Relaxed structures: P63/mmc MoSe2(0001) on F-43m BeS(110)

10 cells of MoSe2(0001) on 6 of BeS(110), with [1-100] along [1-1-2]; the film is strained by +3.9% and +1.8% in the plane and −1.2% along its normal. The learned potential PET-MAD placed the film on the substrate, for up to three pairs of terminations. DFT then relaxed up to 6 Å on each side of the interface, with the rest of the substrate held and the rest of the film rigid, and the same atoms of each slab alone.

The interface (66 Be, 40 Mo, 66 S and 80 Se atoms), relaxed in r2SCAN+rVV10:
252
Lattice="3.4399 4.8647 0 -13.7595 9.7294 0 0 0 57.6" pbc="T T F"
S -1.722 3.59 7.139
S 1.717 3.59 7.139
S -8.602 8.455 7.139
S -5.162 8.455 7.139
S -1.722 8.455 7.139
S -8.602 13.319 7.139
Be -3.442 4.526 7.631
Be -0.002 4.526 7.631
Be -10.322 9.39 7.631
Be -6.882 9.39 7.631
Be -3.442 9.39 7.631
Be -10.322 14.255 7.631
S 0.002 1.22 8.947
Be -1.718 2.434 8.889
Be 1.722 2.434 8.889
S -6.878 6.085 8.947
S -3.438 6.085 8.947
S 0.002 6.085 8.947
Be -8.598 7.299 8.889
Be -5.158 7.299 8.889
Be -1.718 7.299 8.889
S -10.318 10.949 8.947
S -6.878 10.949 8.947
Be -8.597 12.164 8.889
S -1.719 3.641 10.645
S 1.72 3.641 10.645
S -8.599 8.506 10.645
S -5.159 8.506 10.645
S -1.719 8.506 10.645
S -8.599 13.371 10.645
Be -3.439 4.861 10.676
Be 0.001 4.861 10.676
Be -10.319 9.726 10.676
Be -6.879 9.726 10.676
Be -3.439 9.726 10.676
Be -10.319 14.591 10.676
S 0 1.216 12.369
Be -1.72 2.432 12.369
Be 1.72 2.432 12.369
S -6.88 6.081 12.369
S -3.44 6.081 12.369
S 0 6.081 12.369
Be -8.6 7.297 12.369
Be -5.16 7.297 12.369
Be -1.72 7.297 12.369
S -10.32 10.946 12.369
S -6.88 10.946 12.369
Be -8.6 12.162 12.369
Be 0 0 14.089
S -5.16 3.649 14.089
S -1.72 3.648 14.089
S 1.72 3.649 14.089
Be -6.88 4.865 14.089
Be -3.44 4.865 14.089
Be 0 4.865 14.089
S -12.04 8.513 14.089
S -8.6 8.513 14.089
S -5.16 8.513 14.089
Be -10.32 9.729 14.089
Be -6.88 9.729 14.089
S 0 1.216 15.809
Be -1.72 2.432 15.809
Be 1.72 2.432 15.809
S -6.88 6.081 15.809
S -3.44 6.081 15.809
S 0 6.081 15.809
Be -8.6 7.297 15.809
Be -5.16 7.297 15.809
Be -1.72 7.297 15.809
S -10.32 10.946 15.809
S -6.88 10.946 15.809
Be -8.6 12.162 15.809
Be 0 0 17.529
S -5.16 3.648 17.529
S -1.72 3.648 17.529
S 1.72 3.649 17.529
Be -6.88 4.865 17.529
Be -3.44 4.865 17.529
Be 0 4.865 17.529
S -12.04 8.513 17.529
S -8.6 8.513 17.529
S -5.16 8.513 17.529
Be -10.32 9.729 17.529
Be -6.88 9.729 17.529
S 0 1.216 19.249
Be -1.72 2.432 19.249
Be 1.72 2.432 19.249
S -6.88 6.081 19.249
S -3.44 6.081 19.249
S 0 6.081 19.249
Be -8.6 7.297 19.249
Be -5.16 7.297 19.249
Be -1.72 7.297 19.249
S -10.32 10.946 19.249
S -6.88 10.946 19.249
Be -8.6 12.162 19.249
Be -3.438 4.859 20.95
Be 3.438 4.86 20.949
Be -10.323 9.724 20.949
Be -6.879 9.725 20.948
Be -3.439 9.725 20.95
S -1.719 3.638 20.971
S 1.718 3.64 20.966
Be -0.002 4.862 20.951
S -8.6 8.506 20.966
S -5.16 8.504 20.966
S -1.72 8.505 20.971
S -8.602 13.367 20.969
S -0.004 1.219 22.68
Be -1.722 2.438 22.739
Be 1.712 2.438 22.729
S -6.879 6.086 22.68
S -3.437 6.085 22.679
S -0.003 6.089 22.682
Be -8.598 7.305 22.73
Be -5.155 7.298 22.727
Be -1.719 7.305 22.739
S -10.327 10.95 22.678
S -6.877 10.954 22.677
Be -8.605 12.162 22.734
Be -3.437 4.556 24.03
Be -0.009 4.563 24.037
Be -10.329 9.418 24.024
Be -6.871 9.42 24.017
Be -3.434 9.42 24.03
Be -10.326 14.279 24.026
S -1.721 3.597 24.481
S 1.707 3.599 24.464
S -8.597 8.478 24.461
S -5.153 8.455 24.464
S -1.716 8.466 24.484
S -8.608 13.318 24.476
Se -0.196 5.234 27.737
Se -0.526 1.817 27.754
Se -3.31 3.779 27.753
Se -6.081 5.73 27.772
Se -2.981 7.179 27.756
Se -8.823 7.656 27.839
Se -5.743 9.14 27.822
Se -11.537 9.613 27.816
Se -8.457 11.065 27.818
Se -11.179 13.005 27.802
Mo -1.347 3.615 29.364
Mo 1.753 5.08 29.384
Mo -4.11 5.56 29.385
Mo -1.011 7.02 29.367
Mo -6.86 7.502 29.435
Mo -3.764 8.963 29.402
Mo -12.352 11.407 29.416
Mo -9.251 12.862 29.439
Mo -9.601 9.457 29.453
Mo -6.517 10.913 29.462
Se -0.564 1.84 31.012
Se -3.3 3.765 30.995
Se -0.213 5.234 30.992
Se -6.046 5.7 31.031
Se -2.952 7.165 31.009
Se -11.223 13.036 31.039
Se -8.8 7.664 31.079
Se -5.698 9.11 31.059
Se -11.565 9.628 31.062
Se -8.469 11.078 31.079
Se -1.34 3.632 34.233
Se 1.756 5.091 34.233
Se -4.092 5.577 34.233
Se -0.996 7.037 34.233
Se -6.844 7.523 34.233
Se -3.748 8.983 34.233
Se -9.596 9.469 34.233
Se -6.5 10.929 34.233
Se -12.348 11.415 34.233
Se -9.252 12.875 34.233
Mo -0.541 1.841 35.864
Mo -3.292 3.787 35.864
Mo -0.197 5.247 35.864
Mo -6.044 5.733 35.864
Mo -2.948 7.193 35.864
Mo -8.796 7.679 35.864
Mo -5.7 9.139 35.864
Mo -11.548 9.625 35.864
Mo -8.452 11.085 35.864
Mo -11.204 13.03 35.864
Se -1.339 3.632 37.495
Se 1.757 5.092 37.495
Se -4.091 5.578 37.495
Se -0.995 7.038 37.495
Se -6.843 7.524 37.495
Se -3.747 8.984 37.495
Se -9.594 9.47 37.495
Se -6.499 10.93 37.495
Se -12.346 11.416 37.495
Se -9.25 12.876 37.495
Se -0.541 1.84 40.716
Se -3.293 3.786 40.716
Se -0.197 5.245 40.716
Se -6.045 5.731 40.716
Se -2.949 7.191 40.716
Se -8.797 7.677 40.716
Se -5.701 9.137 40.716
Se -11.549 9.623 40.716
Se -8.453 11.083 40.716
Se -11.205 13.029 40.716
Mo -1.34 3.63 42.346
Mo 1.756 5.089 42.346
Mo -4.092 5.576 42.346
Mo -0.996 7.035 42.346
Mo -6.844 7.522 42.346
Mo -3.748 8.981 42.346
Mo -9.596 9.468 42.346
Mo -6.5 10.927 42.346
Mo -12.348 11.414 42.346
Mo -9.252 12.873 42.346
Se -0.541 1.839 43.976
Se -3.292 3.785 43.976
Se -0.197 5.245 43.976
Se -6.044 5.731 43.976
Se -2.948 7.191 43.976
Se -8.796 7.677 43.976
Se -5.7 9.136 43.976
Se -11.548 9.623 43.976
Se -8.452 11.082 43.976
Se -11.204 13.028 43.976
Se -1.336 3.645 47.205
Se 1.76 5.104 47.205
Se -4.088 5.59 47.205
Se -0.992 7.05 47.205
Se -6.84 7.536 47.205
Se -3.744 8.996 47.205
Se -9.592 9.482 47.205
Se -6.496 10.942 47.205
Se -12.344 11.428 47.205
Se -9.248 12.888 47.205
Mo -0.537 1.853 48.824
Mo -3.289 3.799 48.824
Mo -0.193 5.259 48.824
Mo -6.041 5.745 48.824
Mo -2.945 7.205 48.824
Mo -8.793 7.691 48.824
Mo -5.697 9.15 48.824
Mo -11.545 9.637 48.824
Mo -8.449 11.096 48.824
Mo -11.201 13.042 48.824
Se -1.335 3.642 50.45
Se 1.761 5.102 50.45
Se -4.087 5.588 50.45
Se -0.991 7.048 50.45
Se -6.839 7.534 50.45
Se -3.743 8.993 50.45
Se -9.591 9.48 50.45
Se -6.495 10.939 50.45
Se -12.343 11.426 50.45
Se -9.247 12.885 50.45

The strained slab of P63/mmc MoSe2(0001) alone (40 Mo and 80 Se atoms), relaxed in r2SCAN+rVV10:
120
Lattice="3.4399 4.8647 0 -13.7595 9.7294 0 0 0 35.84" pbc="T T F"
Se -0.548 1.833 6.578
Se -3.3 3.779 6.578
Se -0.204 5.239 6.578
Se -6.052 5.725 6.578
Se -2.956 7.185 6.578
Se -8.804 7.671 6.578
Se -5.708 9.13 6.578
Se -11.556 9.617 6.578
Se -8.46 11.076 6.578
Se -11.212 13.022 6.578
Mo -1.347 3.622 8.202
Mo 1.749 5.082 8.202
Mo -4.099 5.568 8.202
Mo -1.003 7.027 8.202
Mo -6.851 7.514 8.202
Mo -3.755 8.973 8.202
Mo -9.603 9.46 8.202
Mo -6.507 10.919 8.202
Mo -12.355 11.406 8.202
Mo -9.259 12.865 8.202
Se -0.548 1.833 9.828
Se -3.3 3.779 9.828
Se -0.204 5.238 9.828
Se -6.052 5.725 9.828
Se -2.956 7.184 9.828
Se -8.804 7.671 9.828
Se -5.708 9.13 9.828
Se -11.556 9.617 9.828
Se -8.46 11.076 9.828
Se -11.212 13.022 9.828
Se -1.336 3.631 13.048
Se 1.76 5.09 13.048
Se -4.088 5.577 13.048
Se -0.992 7.036 13.048
Se -6.84 7.523 13.048
Se -3.744 8.982 13.048
Se -9.592 9.469 13.048
Se -6.496 10.928 13.048
Se -12.344 11.415 13.048
Se -9.248 12.874 13.048
Mo -0.536 1.841 14.678
Mo -3.288 3.787 14.678
Mo -0.192 5.246 14.678
Mo -6.04 5.733 14.678
Mo -2.944 7.192 14.678
Mo -8.792 7.679 14.678
Mo -5.696 9.138 14.678
Mo -11.544 9.624 14.678
Mo -8.448 11.084 14.678
Mo -11.2 13.03 14.678
Se -1.335 3.632 16.31
Se 1.761 5.091 16.31
Se -4.086 5.578 16.31
Se -0.991 7.037 16.31
Se -6.838 7.524 16.31
Se -3.742 8.983 16.31
Se -9.59 9.47 16.31
Se -6.494 10.929 16.31
Se -12.342 11.415 16.31
Se -9.246 12.875 16.31
Se -0.537 1.839 19.531
Se -3.289 3.785 19.531
Se -0.193 5.244 19.531
Se -6.041 5.731 19.531
Se -2.945 7.19 19.531
Se -8.793 7.677 19.531
Se -5.697 9.136 19.531
Se -11.544 9.623 19.531
Se -8.449 11.082 19.531
Se -11.2 13.028 19.531
Mo -1.336 3.629 21.161
Mo 1.76 5.089 21.161
Mo -4.088 5.575 21.161
Mo -0.992 7.035 21.161
Mo -6.84 7.521 21.161
Mo -3.744 8.98 21.161
Mo -9.592 9.467 21.161
Mo -6.496 10.926 21.161
Mo -12.344 11.413 21.161
Mo -9.248 12.872 21.161
Se -0.536 1.839 22.791
Se -3.288 3.785 22.791
Se -0.192 5.244 22.791
Se -6.04 5.731 22.791
Se -2.944 7.19 22.791
Se -8.792 7.676 22.791
Se -5.696 9.136 22.791
Se -11.544 9.622 22.791
Se -8.448 11.082 22.791
Se -11.2 13.028 22.791
Se -1.332 3.644 26.019
Se 1.764 5.103 26.019
Se -4.084 5.59 26.019
Se -0.988 7.049 26.019
Se -6.836 7.536 26.019
Se -3.74 8.995 26.019
Se -9.588 9.482 26.019
Se -6.492 10.941 26.019
Se -12.34 11.428 26.019
Se -9.244 12.887 26.019
Mo -0.533 1.853 27.639
Mo -3.285 3.799 27.639
Mo -0.189 5.258 27.639
Mo -6.037 5.745 27.639
Mo -2.941 7.204 27.639
Mo -8.789 7.69 27.639
Mo -5.693 9.15 27.639
Mo -11.541 9.636 27.639
Mo -8.445 11.096 27.639
Mo -11.197 13.042 27.639
Se -1.331 3.642 29.265
Se 1.765 5.101 29.265
Se -4.083 5.588 29.265
Se -0.987 7.047 29.265
Se -6.835 7.533 29.265
Se -3.739 8.993 29.265
Se -9.586 9.479 29.265
Se -6.491 10.939 29.265
Se -12.338 11.425 29.265
Se -9.242 12.885 29.265
